Relaxed crystal structures

Li7MgCu4Si4 (P-43m), relaxed in r2SCAN:
{"group": "P-43m", "cell": {"a": 5.858}, "sites": [["Mg", "1a", 0, 0, 0], ["Li", "3c", 0, 0.5, 0.5], ["Si", "1b", 0.5, 0.5, 0.5], ["Si", "3d", 0.5, 0, 0], ["Cu", "4e", 0.2544, 0.2544, 0.2544], ["Li", "4e", 0.7418, 0.7418, 0.7418]]}
